Relaxed point defects in Y2Ge2O7 (P41212)

Each is one defect in a periodic cell, named by the atoms that it adds and removes. Nearby atoms may have rearranged, and its site needn't be the most stable one. Unless it was free, the lattice is the bulk crystal's, which may come from another functional.

O in place of one Ge atom (Ge15O57Y16, charge -4), loosely relaxed in r2SCAN:
88
Lattice="6.8138 6.8138 0 -6.8138 6.8138 0 0 0 12.411" pbc="T T T"
O 2.027 9.033 0.011
O 2.11 5.899 0.421
O -4.676 5.848 0.545
O -0.421 4.491 0.948
O -0.469 11.326 0.889
Y 4.194 5.813 1.321
Ge 0.69 5.805 1.435
O 6.235 7.03 1.537
Ge -4.078 9.121 1.501
O -2.914 10.434 1.483
Ge 0.652 12.597 1.46
Y -2.62 5.798 1.569
O -0.544 7.034 1.611
Ge 2.696 9.198 1.633
Y -0.895 2.388 1.672
O -2.876 3.624 1.658
Y -0.857 9.225 1.665
O -2.974 7.92 2.248
O 3.8 7.894 2.193
O 1.236 2.379 2.414
O 1.221 9.256 2.561
O 1.459 5.456 3.019
O -5.378 5.533 3.053
O 4.446 5.544 3.571
O -2.429 5.531 3.831
O -1.077 2.934 3.964
O -1.09 9.787 3.973
O -0.166 7.297 4.531
Y 4.431 7.608 4.512
O -3.683 9.776 4.503
O -0.205 0.48 4.573
Y -2.355 7.712 4.626
O 3.209 9.625 4.642
Ge -2.355 10.908 4.566
Y 1.018 2.484 4.747
Ge -2.324 4.009 4.693
Ge -5.722 6.12 4.719
Ge 1.077 6.077 4.659
Y 1.002 9.278 4.875
O 2.393 7.091 5.29
O -4.512 7.307 5.285
O 0.871 4.61 5.593
O 1.065 11.437 5.603
O 4.724 4.787 6.181
O -1.894 4.449 6.365
O -2.217 8.6 6.621
O 4.737 7.955 6.657
O -2.123 7.111 6.763
O 0.551 2.168 7.001
O 0.948 9.032 6.955
Ge -0.639 0.957 7.665
Y 2.659 7.814 7.669
Y -4.029 7.906 7.687
O 0.382 13.191 7.661
Y 0.675 4.322 7.854
Ge 4.267 4.481 7.911
Y 0.942 10.999 7.874
O 2.829 3.446 7.993
Ge -2.709 4.542 7.972
O 3.049 9.995 8.12
O -3.952 5.737 8.422
O 1.478 6.138 8.352
O 4.06 6.048 8.679
O -1.103 10.668 8.718
O -1.248 4.655 8.909
O -1.193 1.537 9.278
O -5.083 8.176 9.671
O -2.636 7.897 9.834
O 2.566 8.144 9.938
O 1.115 10.722 10.224
O 1.066 3.941 10.28
Y 2.329 6.002 10.447
Ge 2.378 2.724 10.591
Y -4.337 6.24 10.727
O 3.61 3.971 10.776
Ge 2.42 9.655 10.779
O -3.161 4.076 10.893
O 0.07 6.472 10.856
Ge 5.758 7.537 10.867
Y -1.006 11.123 10.907
O 0.204 13.119 10.94
Ge -1.33 7.533 10.969
Y -0.986 4.368 11.081
O 4.491 6.428 11.515
O -0.997 9.039 11.844
O -1.01 2.183 11.874
O -2.304 6.295 11.869
O -4.531 8.692 12.228

O in place of one Ge atom (Ge15O57Y16, charge -6), loosely relaxed in r2SCAN:
88
Lattice="6.8138 6.8138 0 -6.8138 6.8138 0 0 0 12.411" pbc="T T T"
O -4.582 5.821 0.503
O 2.125 5.874 0.645
O -0.437 11.258 0.867
O -0.375 4.492 0.961
Y 4.283 5.783 1.336
Ge 0.687 12.573 1.318
Y -2.485 5.834 1.401
Ge -4.041 9.11 1.444
O -2.857 3.627 1.528
O 6.277 7.012 1.473
Ge 2.716 9.195 1.507
Y -0.87 2.383 1.609
O -2.933 10.461 1.614
Ge 0.718 5.725 1.718
O -0.484 7 1.657
Y -0.879 9.17 1.768
O 3.842 7.918 2.116
O -2.969 7.893 2.195
O 1.257 2.355 2.36
O 1.274 9.245 2.487
O 1.333 12.29 2.974
O 1.265 5.359 3.343
O 4.43 5.574 3.599
O -2.45 5.559 3.671
O -1.099 2.955 3.909
O -1.1 9.824 4.024
O -0.263 0.505 4.52
Y 4.385 7.671 4.488
O -3.65 9.697 4.526
Y 1.024 2.492 4.649
Ge -2.339 4.076 4.573
Ge -5.797 6.114 4.611
O -0.206 7.322 4.579
O 3.209 9.688 4.614
Ge -2.411 10.919 4.56
Y -2.371 7.685 4.671
Y 1.002 9.287 4.792
Ge 0.956 6.122 5.178
O 2.382 7.242 5.181
O -4.575 7.269 5.185
O 0.978 11.457 5.536
O 1.035 4.394 5.631
O -1.981 4.692 6.208
O 4.565 4.783 6.201
O 4.677 7.795 6.701
O -2.374 7.931 6.672
O 0.852 9.182 6.885
O 0.438 2.272 7.021
O 0.792 6.378 7.034
O -6.286 6.481 7.522
Ge -0.632 0.968 7.638
Y -4.205 7.806 7.608
Y 2.443 7.822 7.566
Y 0.922 11.08 7.828
Y 0.904 4.398 7.883
Ge -2.63 4.475 7.871
Ge 4.103 4.473 7.912
O 3.055 9.976 7.933
O 2.906 3.19 8.038
O -3.778 5.731 8.386
O 2.989 5.747 8.486
O -1.17 11.322 8.714
O -1.134 4.409 8.768
O 5.473 7.963 9.266
O -5.218 8.119 9.685
O 2.541 8.05 9.827
O -0.197 8.933 9.912
O -2.831 8.027 9.976
O 1.345 10.966 10.126
O 1.248 3.951 10.238
Ge 2.589 2.603 10.474
Ge 2.412 9.608 10.623
Y -4.286 6.215 10.688
O 0.141 6.372 10.677
O -3.026 3.874 10.79
O 3.718 3.985 10.771
Y 2.37 5.971 10.755
Ge -1.165 7.693 10.786
Ge 5.838 7.459 10.936
Y -0.843 10.755 10.914
Y -0.89 4.353 11.008
O 0.222 13.016 11.154
O -2.167 6.228 11.642
O 4.425 6.556 11.595
O -0.854 2.176 11.817
O -4.517 8.734 12.189
O -1.343 8.872 12.159
O 1.988 9.028 12.301

O in place of one Ge atom (Ge15O57Y16, charge +3, atomic moments summing to 0.9 μB), loosely relaxed in r2SCAN:
88
Lattice="6.8138 6.8138 0 -6.8138 6.8138 0 0 0 12.411" pbc="T T T"
O -4.766 8.814 0.003
O 2.098 5.85 0.549
O -4.68 5.797 0.612
O -0.445 4.527 0.883
O -0.447 11.325 0.881
Y 4.246 5.801 1.423
O -2.878 3.573 1.489
Y -2.589 5.738 1.478
Ge 2.736 9.113 1.532
O -2.898 10.419 1.535
Ge 0.682 5.726 1.569
O 6.275 7.015 1.634
Ge -4.1 9.155 1.645
Y -0.878 9.238 1.626
Ge 0.667 12.561 1.571
Y -0.852 2.393 1.686
O -0.521 7.015 1.756
O -2.978 7.887 2.224
O 3.826 7.879 2.225
O 1.241 9.257 2.44
O 1.241 2.413 2.572
O 1.379 5.329 3.161
O 1.346 12.189 3.188
O 4.417 5.543 3.658
O -2.414 5.557 3.672
O -1.087 9.761 3.942
O -1.065 2.987 4.006
Y -2.393 7.665 4.414
Y 4.492 7.654 4.485
Ge -2.339 4.088 4.624
O -0.156 7.314 4.563
Y 1.073 9.472 4.629
O 3.227 9.678 4.646
Ge -2.337 10.882 4.6
O -3.589 9.645 4.695
O -0.114 0.554 4.764
Y 1.021 2.601 4.792
Ge -5.704 6.12 4.798
Ge 1.152 6.097 4.75
O 2.369 7.269 5.277
O -4.367 7.173 5.43
O 0.979 11.449 5.731
O 1.041 4.681 5.765
O -2.079 4.817 6.231
O -2.061 11.55 6.237
O 4.703 7.816 6.732
O -1.702 8.011 6.708
O 0.468 9.041 6.999
O 0.496 2.324 7.115
O 0.238 6.756 7.113
O -0.51 7.93 7.41
Y 2.642 7.848 7.541
Y -4.198 7.782 7.618
Ge -0.651 1.075 7.699
Ge -2.755 4.448 7.84
Ge 4.035 4.453 7.847
O -6.21 6.658 7.82
O 2.799 10.032 7.753
O 2.875 3.136 7.881
Y 0.816 4.369 7.949
Y 0.798 11.28 7.935
O 2.823 5.707 8.377
O -3.841 5.729 8.482
O -1.264 4.336 8.761
O -1.297 11.227 8.797
O -1.374 1.392 9.297
O -2.451 8.079 9.501
O 2.383 8.072 9.728
O -3.844 8.078 10.041
O 1.093 3.762 10.218
O 1.071 10.664 10.22
O 0.066 6.401 10.457
Ge 2.336 9.5 10.734
O -3.208 3.889 10.813
Y -4.411 5.834 10.826
Y 2.355 6.117 10.771
O 0.272 13.182 10.816
Ge 2.44 2.862 10.934
O 3.624 4.109 10.923
Ge -1.265 7.468 10.888
Ge 5.779 7.542 10.92
Y -1.042 4.228 10.999
Y -0.994 11.172 11.023
O 4.511 6.439 11.528
O -2.311 6.259 11.656
O -1.019 8.958 11.762
O -0.944 2.181 11.882
O 2.118 8.69 12.311

O in place of one Ge atom (Ge15O57Y16, charge +1, atomic moments summing to 0.9 μB), loosely relaxed in r2SCAN:
88
Lattice="6.8138 6.8138 0 -6.8138 6.8138 0 0 0 12.411" pbc="T T T"
O -4.75 8.861 0.034
O -4.66 5.811 0.546
O 2.12 5.83 0.486
O -0.422 4.497 0.884
O -0.438 11.338 0.865
Y 4.237 5.819 1.401
O -2.874 3.605 1.524
Y -2.591 5.774 1.503
Ge 0.674 5.776 1.482
O -0.538 7.041 1.476
O 6.265 7.034 1.541
Ge 0.679 12.601 1.495
Ge 2.727 9.152 1.567
O -2.88 10.439 1.569
Y -0.858 2.405 1.711
Ge -4.081 9.175 1.679
Y -0.836 9.231 1.656
O 3.826 7.896 2.217
O -2.955 7.907 2.254
O 1.242 9.299 2.468
O 1.245 2.402 2.582
O 1.391 5.419 3.073
O -5.357 5.564 3.085
O 4.423 5.572 3.628
O -2.422 5.562 3.731
O -1.079 2.976 3.984
O -1.1 9.788 3.958
O -0.193 7.344 4.529
Y -2.334 7.69 4.481
Y 4.44 7.652 4.523
Ge -2.342 4.065 4.643
Ge -2.349 10.916 4.578
O -0.16 0.57 4.704
Ge 1.061 6.132 4.679
Ge -5.702 6.182 4.725
O -3.597 9.681 4.67
O 3.214 9.663 4.681
Y 1.017 2.589 4.797
Y 1.012 9.391 4.771
O 2.344 7.205 5.285
O -4.418 7.274 5.39
O 1.021 11.522 5.634
O 1.001 4.678 5.671
O 4.753 4.762 6.213
O -1.939 4.633 6.282
O -1.984 7.432 6.832
O 4.664 7.777 6.763
O 0.785 9.182 6.902
O 0.464 2.305 7.101
O 0.087 6.653 7.363
Y 2.493 7.944 7.514
Y -4.241 7.767 7.615
Ge -0.668 1.03 7.69
O -0.874 7.515 7.654
O 2.899 3.128 7.822
Ge 4.033 4.475 7.824
O -6.229 6.612 7.804
Y 0.849 11.106 7.819
Y 0.815 4.365 7.866
Ge -2.665 4.48 7.901
O 2.974 10.028 7.976
O 2.783 5.696 8.346
O -3.797 5.756 8.474
O -1.179 4.458 8.831
O -1.298 11.239 8.771
O -1.293 1.443 9.315
O -2.466 8.109 9.574
O 2.405 8.052 9.76
O -3.87 8.093 10.056
O 1.115 3.76 10.201
O 1.098 10.663 10.213
O 0.083 6.434 10.571
Y 2.365 6.087 10.712
Ge 2.368 9.5 10.731
O -3.171 3.885 10.819
Y -4.397 5.811 10.765
Ge 2.45 2.864 10.938
O 3.649 4.099 10.918
Ge 5.796 7.555 10.927
O 0.298 13.206 10.865
Y -1.008 4.244 11.032
Ge -1.264 7.484 10.965
Y -0.968 11.18 10.982
O 4.522 6.431 11.484
O -2.333 6.252 11.662
O -1.042 9.011 11.773
O -0.956 2.19 11.898
O 2.115 8.757 12.335

O in place of one Ge atom (Ge15O57Y16, charge -1, atomic moments summing to 0.9 μB), loosely relaxed in r2SCAN:
88
Lattice="6.8138 6.8138 0 -6.8138 6.8138 0 0 0 12.411" pbc="T T T"
O 1.962 2.08 0.021
O 1.894 8.995 0.069
O 2.089 5.875 0.421
O -4.729 5.856 0.562
O -0.47 4.52 0.883
O -0.475 11.342 0.869
Y -2.616 5.809 1.407
Ge 0.655 5.813 1.414
Y 4.161 5.824 1.367
O -2.898 10.434 1.525
Ge 0.631 12.589 1.535
O -2.889 3.623 1.614
O -0.582 7.047 1.577
O 6.229 7.034 1.635
Ge -4.122 9.188 1.621
Y -0.851 9.229 1.554
Y -0.857 2.414 1.672
Ge 2.697 9.191 1.651
O -3.014 7.912 2.226
O 3.791 7.899 2.22
O 1.236 2.442 2.591
O 1.203 9.247 2.567
O 1.451 5.524 3.01
O -5.401 5.47 3.125
O -2.37 5.543 3.641
O 4.407 5.534 3.623
O -1.08 9.758 3.923
O -1.071 2.918 4.007
Y -2.338 7.659 4.426
Y 4.483 7.617 4.516
Ge -2.341 4.056 4.571
O -0.177 7.307 4.622
O 3.204 9.658 4.569
Ge -2.314 10.883 4.588
O -0.116 0.474 4.724
Ge 1.095 6.098 4.665
Y 1.034 9.304 4.742
O -3.589 9.667 4.687
Y 1.038 2.492 4.832
Ge -5.662 6.081 4.796
O 2.361 7.185 5.339
O -4.347 7.153 5.422
O 0.884 4.633 5.606
O 0.999 11.371 5.661
O -2.096 4.765 6.203
O -1.997 11.615 6.186
O -1.865 8.432 6.618
O 4.777 7.979 6.681
O 0.376 8.852 7.05
O 0.618 2.164 7.094
O -0.715 8.003 7.309
Ge -0.616 0.994 7.706
Y 2.761 7.693 7.709
O 2.778 9.954 7.687
Ge -2.825 4.416 7.805
O -6.366 6.443 7.796
Y -3.954 7.925 7.793
O 2.86 3.41 7.85
Y 0.681 4.319 7.857
Ge 4.251 4.49 7.873
Y 0.828 11.15 7.902
O -3.923 5.69 8.4
O 1.43 6.163 8.365
O 4.016 6.042 8.669
O -1.144 10.691 8.725
O -1.365 4.37 8.76
O -2.05 7.824 9.219
O -1.216 1.539 9.305
O -4.627 8.098 9.867
O 2.555 8.16 9.917
O 0.983 3.866 10.204
O 1.075 10.718 10.224
Y 2.276 5.999 10.498
Y -4.515 5.983 10.736
Ge 2.251 2.77 10.806
O 3.531 3.962 10.809
Ge -1.291 7.506 10.783
O -3.242 4.003 10.922
O 0.052 6.373 10.87
Ge 5.665 7.531 10.894
Ge 2.319 9.597 10.857
Y -1.097 11.131 10.924
O 0.115 13.12 10.876
Y -1.07 4.305 10.994
O 4.42 6.413 11.535
O -2.449 6.402 11.623
O -1.081 9.003 11.717
O -1.083 2.174 11.89

O in place of one Ge atom (Ge15O57Y16, charge -3, atomic moments summing to 0.8 μB), loosely relaxed in r2SCAN:
88
Lattice="6.8138 6.8138 0 -6.8138 6.8138 0 0 0 12.411" pbc="T T T"
O 2.022 9.017 0.016
O -4.668 5.852 0.542
O 2.115 5.906 0.455
O -0.402 4.487 0.942
O -0.459 11.322 0.901
Y 4.218 5.814 1.334
Ge 0.695 5.792 1.478
O 6.245 7.032 1.515
Ge -4.071 9.127 1.506
O -2.908 10.441 1.481
Ge 0.664 12.598 1.462
O -2.871 3.626 1.648
Y -2.618 5.805 1.577
O -0.532 7.027 1.62
Ge 2.704 9.198 1.638
Y -0.885 2.392 1.668
Y -0.844 9.214 1.679
O -2.967 7.925 2.245
O 3.814 7.898 2.192
O 1.242 2.382 2.415
O 1.238 9.254 2.575
O 1.442 5.424 3.061
O -5.369 5.538 3.055
O 4.451 5.552 3.571
O -2.423 5.531 3.836
O -1.072 2.939 3.962
O -1.081 9.786 3.967
Y 4.437 7.617 4.499
O -3.671 9.775 4.514
Ge -2.346 10.908 4.546
O -0.196 0.489 4.576
O -0.157 7.305 4.558
Y -2.347 7.709 4.627
Y 1.031 2.498 4.727
Ge -2.31 4.016 4.701
Ge -5.715 6.125 4.72
Ge 1.084 6.086 4.691
O 3.222 9.632 4.689
Y 1.004 9.291 4.875
O 2.402 7.109 5.305
O -4.509 7.312 5.293
O 0.9 4.62 5.637
O 1.053 11.443 5.61
O 4.745 4.76 6.173
O -1.842 4.451 6.373
O -2.217 8.57 6.648
O 4.755 7.918 6.656
O -2.104 7.1 6.765
O 0.538 2.187 6.99
O 0.924 9.047 6.981
Ge -0.61 0.954 7.642
Y 2.693 7.923 7.636
O -6.376 6.403 7.655
Y -4.041 7.869 7.687
Ge 4.195 4.411 7.847
O 2.782 3.378 7.932
Y 0.653 4.239 7.85
Y 0.938 11.032 7.88
Ge -2.689 4.588 7.958
O 3.063 10.042 8.065
O 1.538 6.148 8.343
O -3.951 5.74 8.449
O 3.687 5.969 8.556
O -1.154 10.839 8.731
O -1.228 4.654 8.907
O -1.252 1.435 9.251
O -5.085 8.193 9.679
O -2.612 7.887 9.807
O 2.58 8.147 9.927
O 1.085 10.678 10.207
O 1.06 3.961 10.284
Y 2.315 6.021 10.542
Ge 2.361 2.737 10.612
Y -4.336 6.25 10.738
O 3.604 3.977 10.758
O 0.077 6.484 10.79
Ge 2.409 9.648 10.79
O -3.176 4.076 10.879
Ge 5.778 7.529 10.878
O 0.208 13.098 10.93
Ge -1.329 7.537 10.957
Y -1.006 11.097 10.955
Y -1.003 4.378 11.097
O 4.492 6.411 11.489
O -0.998 2.185 11.856
O -2.287 6.291 11.862
O -0.993 9.023 11.859
O -4.533 8.699 12.233

O in place of one Ge atom (Ge15O57Y16, charge -5, atomic moments summing to 0.8 μB), loosely relaxed in r2SCAN:
88
Lattice="6.8138 6.8138 0 -6.8138 6.8138 0 0 0 12.411" pbc="T T T"
O -4.603 5.808 0.51
O 2.133 5.866 0.657
O -0.375 4.49 0.944
O -0.438 11.271 0.876
Y -2.497 5.816 1.44
Y 4.292 5.783 1.352
Ge -4.044 9.111 1.434
Ge 0.698 12.555 1.385
O -2.847 3.621 1.54
O 6.3 7.011 1.453
Ge 2.746 9.172 1.528
Y -0.86 2.38 1.615
O -0.497 6.991 1.648
O -2.902 10.441 1.551
Ge 0.715 5.722 1.717
Y -0.873 9.162 1.767
O 3.875 7.91 2.146
O -2.956 7.896 2.165
O 1.261 2.364 2.351
O 1.277 9.247 2.462
O -5.457 5.464 3.019
O 1.24 5.341 3.345
O 4.437 5.564 3.599
O -2.449 5.563 3.689
O -1.092 2.968 3.92
O -1.088 9.826 4.016
O -0.254 0.512 4.515
Y 4.392 7.67 4.485
O -3.642 9.688 4.483
Y 1.031 2.507 4.649
Ge -2.338 4.079 4.592
O -0.201 7.328 4.575
O 3.211 9.69 4.619
Ge -2.406 10.91 4.561
Ge -5.796 6.121 4.652
Y -2.364 7.687 4.685
Y 1.007 9.291 4.788
Ge 0.962 6.126 5.171
O 2.385 7.246 5.168
O -4.569 7.275 5.211
O 1.076 4.402 5.644
O 0.973 11.457 5.562
O -2.004 4.71 6.23
O 4.549 4.76 6.209
O 4.678 7.796 6.692
O -2.384 7.967 6.683
O 0.887 9.196 6.889
O 0.436 2.291 7.027
O 0.793 6.395 7.025
O -6.291 6.493 7.512
Y 2.468 7.821 7.543
Ge -0.635 0.982 7.628
Y -4.216 7.817 7.607
Y 0.925 11.087 7.833
Y 0.895 4.423 7.881
Ge -2.636 4.495 7.898
Ge 4.094 4.473 7.922
O 3.076 9.977 8.014
O 2.9 3.189 8.12
O -3.813 5.735 8.426
O 2.982 5.75 8.495
O -1.177 11.365 8.725
O -1.136 4.474 8.794
O 5.462 8.006 9.255
O -0.594 8.841 9.555
O -5.219 8.119 9.701
O 2.461 8.043 9.811
O -2.826 8.075 9.977
O 1.227 10.719 10.155
O 1.229 3.97 10.26
Ge 2.559 2.633 10.466
Ge 2.511 9.582 10.643
Y -4.315 6.223 10.708
O 0.145 6.423 10.691
O -3.05 3.973 10.797
O 3.702 3.986 10.806
Y 2.377 5.986 10.772
Ge -1.212 7.629 10.83
Ge 5.856 7.459 10.902
Y -0.903 10.863 10.924
Y -0.877 4.36 11.025
O 0.225 12.982 11.019
O 4.476 6.496 11.564
O -2.189 6.258 11.666
O -0.875 2.168 11.803
O -1.075 8.91 12.071
O -4.493 8.712 12.173
O 2.162 8.898 12.288

Y in place of one O atom (Ge16O55Y17, charge +1), loosely relaxed in r2SCAN:
88
Lattice="6.8138 6.8138 0 -6.8138 6.8138 0 0 0 12.411" pbc="T T T"
O 2.004 8.921 0.094
O -4.742 5.756 0.445
O 2.098 5.888 0.528
O -0.438 4.501 0.883
O -0.474 11.317 0.903
Y 4.21 5.786 1.426
Ge 0.647 12.595 1.449
Y -2.75 5.754 1.548
Ge 0.626 5.807 1.476
O 6.251 7.041 1.506
O -2.895 10.437 1.549
Y -0.853 2.407 1.648
O -2.885 3.58 1.605
O -0.624 7.028 1.635
Ge -4.119 9.196 1.578
Ge 2.715 9.139 1.712
Y -0.846 9.25 1.71
O -3.055 7.905 2.199
O 3.847 7.867 2.234
O 1.221 2.47 2.511
O 1.239 9.154 2.642
O 1.446 5.508 3.047
O -5.274 5.553 2.991
O -2.415 5.546 3.739
O 4.487 5.492 3.673
O -1.047 2.958 3.973
O -1.041 9.649 3.982
Y 4.527 7.616 4.44
Y -2.464 7.715 4.392
O -0.121 0.478 4.565
Ge -2.313 4.043 4.636
O 3.252 9.626 4.632
O -3.601 9.743 4.611
Ge 1.23 6.03 4.707
Ge -5.648 6.113 4.656
Ge -2.225 10.844 4.657
Y 1.054 2.508 4.767
O -0.176 7.16 4.893
Y 1.096 9.287 4.861
O 2.454 7.145 5.348
O -4.453 7.271 5.306
O 1.13 11.414 5.547
O 1.004 4.604 5.671
O -1.988 4.71 6.267
O -1.66 11.303 6.259
O -2.13 7.964 6.541
O 4.909 7.871 6.587
Ge -0.623 7.05 6.775
O 0.625 2.254 7.1
O 0.703 8.751 7.081
Ge -0.514 1.001 7.649
O -6.183 6.519 7.738
Y 3.033 7.747 7.678
Y -4.027 7.969 7.666
Y 0.874 11.2 7.744
O 2.915 9.969 7.786
O 2.945 3.403 7.901
Ge -2.704 4.437 7.898
Y 0.867 4.378 7.912
Ge 4.291 4.661 7.926
O -3.813 5.731 8.423
O 1.589 6.329 8.562
O -1.218 4.325 8.821
O -1.043 10.681 8.765
O 5.352 8.026 9.174
Y 0.271 8.263 9.167
O -1.846 7.861 9.502
O -4.649 8.139 9.801
O 2.553 8.128 9.955
O 1.005 10.331 10.16
O 1.042 3.95 10.288
Y 2.321 5.964 10.726
Y -4.467 6.084 10.674
Ge 2.307 2.78 10.764
O 3.578 3.986 10.831
O -3.223 4.059 10.804
O 0.152 13.065 10.795
O 0.104 6.578 10.936
Ge 5.705 7.486 10.861
Ge 2.449 9.59 10.932
Y -1.036 4.33 11.045
Y -1.063 11.096 10.975
Ge -1.415 7.495 11.179
O 4.463 6.375 11.513
O -1.033 2.174 11.771
O -2.458 6.249 11.787
O -1.121 9.04 11.928
O -4.708 8.791 12.352

Y in place of one O atom (Ge16O55Y17, charge +3), loosely relaxed in r2SCAN:
88
Lattice="6.8138 6.8138 0 -6.8138 6.8138 0 0 0 12.411" pbc="T T T"
O 2.151 5.718 0.57
O -4.751 5.976 0.563
O -0.511 4.48 0.895
O -0.338 11.237 0.866
Y -2.535 5.863 1.419
Y 4.247 5.9 1.409
Ge -3.927 9.387 1.388
O -3.011 3.691 1.51
Ge 0.669 5.7 1.512
O -0.509 6.995 1.53
O 6.387 7.009 1.517
Ge 2.652 9.185 1.607
O -2.712 10.576 1.647
Y -0.819 9.161 1.688
Ge 0.678 12.406 1.675
Y -1.087 2.529 1.811
O 1.223 2.34 2.021
O -2.961 8.004 2.053
O 3.842 7.972 2.199
O 1.22 9.249 2.582
O 1.267 5.307 3.147
O -5.375 5.39 3.223
O -2.459 5.608 3.632
O 4.422 5.608 3.634
O -1.093 3.047 3.965
O -1.103 9.783 3.986
Y -2.408 7.704 4.508
Y 4.384 7.661 4.541
O -3.67 9.717 4.472
Ge -2.379 10.914 4.544
O -0.193 0.575 4.603
Ge -2.397 4.14 4.594
O 3.192 9.705 4.63
Y 1.008 2.605 4.743
Ge 1.019 6.112 4.741
O -0.228 7.339 4.655
Ge -5.767 6.164 4.812
Y 0.986 9.372 4.81
O 2.295 7.246 5.297
O -4.5 7.289 5.383
O 1.013 4.641 5.701
O 0.945 11.482 5.701
O 4.696 4.695 6.205
O -2.023 4.792 6.204
O -2.171 7.826 6.71
O 4.667 7.758 6.708
O 0.475 2.313 7.023
O 0.433 9.109 7.11
Ge -0.649 1.047 7.596
Y 2.557 7.8 7.597
Y -4.21 7.822 7.66
Ge -0.699 7.834 7.67
Ge -2.674 4.419 7.815
O -6.239 6.621 7.807
O 0.526 6.585 7.755
O 2.891 10.007 7.779
O 2.904 3.142 7.946
Y 0.891 4.404 7.903
Ge 4.101 4.434 7.867
Y 0.848 11.197 7.867
O -3.767 5.723 8.446
O 2.97 5.71 8.425
O -1.206 4.355 8.777
O -1.205 11.236 8.777
O -1.423 1.439 9.187
O -1.496 8.091 9.266
O 2.437 8.035 9.825
O 1.159 10.656 10.211
O 1.191 3.856 10.357
O -4.474 8.039 10.389
Y -4.286 5.731 10.602
Y 2.347 5.999 10.725
Ge 5.593 7.491 10.734
O 3.763 4.105 10.77
Ge 2.373 9.466 10.802
O -3.122 3.804 10.897
O 0.182 6.305 10.883
Ge -1.112 7.484 10.899
O 0.194 13.2 10.892
Ge 2.574 2.887 11.021
Y -0.951 4.279 10.989
Y -0.913 11.058 11.001
O -2.333 6.303 11.514
O 4.424 6.478 11.544
O -0.836 2.063 11.847
O -1.096 8.965 11.844
Y -5.788 7.837 12.41
O 1.983 8.793 12.409

Y in place of one O atom (Ge16O55Y17, charge +5), loosely relaxed in r2SCAN:
88
Lattice="6.8138 6.8138 0 -6.8138 6.8138 0 0 0 12.411" pbc="T T T"
Y 1.32 1.324 0.002
O 2.155 5.827 0.591
O -4.696 6.123 0.552
O -0.492 4.482 0.882
O -0.377 11.311 0.886
Y -2.543 5.842 1.428
Y 4.267 5.868 1.374
O 6.453 7.131 1.413
O -3.008 3.665 1.509
Ge 0.669 5.708 1.512
O -2.794 10.482 1.494
O -0.532 6.984 1.573
Y -0.799 9.154 1.627
Ge 2.65 9.156 1.609
Ge 0.691 12.519 1.582
Y -1.077 2.511 1.779
O 1.286 2.395 2.028
O 3.856 7.949 2.201
O -2.925 7.946 2.316
Ge -3.838 9.469 2.411
O 1.214 9.226 2.586
O 1.305 5.265 3.128
O -5.371 5.432 3.138
O -2.423 5.511 3.627
O 4.474 5.579 3.608
O -1.116 2.976 3.991
O -1.162 9.683 4.007
O -3.771 9.832 4.195
Y -2.299 7.506 4.541
Y 4.381 7.648 4.548
Ge -2.312 10.915 4.519
O -0.214 0.544 4.6
Ge -2.411 4.074 4.613
Ge -5.771 6.141 4.733
Ge 1.089 6.061 4.72
O -0.17 7.272 4.682
O 3.174 9.658 4.67
Y 0.985 9.339 4.803
Y 0.863 2.546 4.852
O 2.331 7.195 5.319
O -4.51 7.301 5.324
O 1.059 4.596 5.699
O 0.907 11.482 5.658
O -2.028 4.79 6.204
O -2.25 11.375 6.206
O -2.217 7.872 6.712
O 4.667 7.718 6.753
O 0.486 2.305 7.082
O 0.38 9.146 7.089
Y -4.269 7.678 7.554
Y 2.525 7.799 7.607
Ge -0.673 1.044 7.676
O 0.459 6.644 7.728
Ge -0.752 7.904 7.69
O 2.844 9.988 7.737
Ge -2.74 4.404 7.796
O -6.27 6.601 7.81
Y 0.695 4.514 7.871
Ge 4.101 4.501 7.891
Y 0.835 11.195 7.863
O 3.019 3.041 8.219
O -3.837 5.7 8.419
O 2.868 5.652 8.401
O -1.302 4.39 8.781
O -1.234 11.289 8.802
O -1.378 1.446 9.273
O -1.543 8.125 9.284
O 2.414 8.028 9.823
Ge 2.656 2.977 10.002
O 1.135 3.892 10.096
O 1.135 10.668 10.21
O -4.418 8.102 10.389
Y -4.304 5.736 10.629
Y 2.34 6.015 10.784
O 0.17 6.282 10.837
Ge 5.706 7.505 10.828
Ge 2.344 9.464 10.8
O -3.148 3.807 10.902
O 3.672 4.022 10.915
Ge -1.104 7.484 10.898
Y -0.971 4.269 10.98
Y -0.944 11.08 11.035
O 0.317 13.266 10.995
O -2.331 6.322 11.526
O 4.497 6.438 11.524
O -0.986 8.969 11.82
O -0.691 2.119 11.856
O 1.976 8.787 12.409
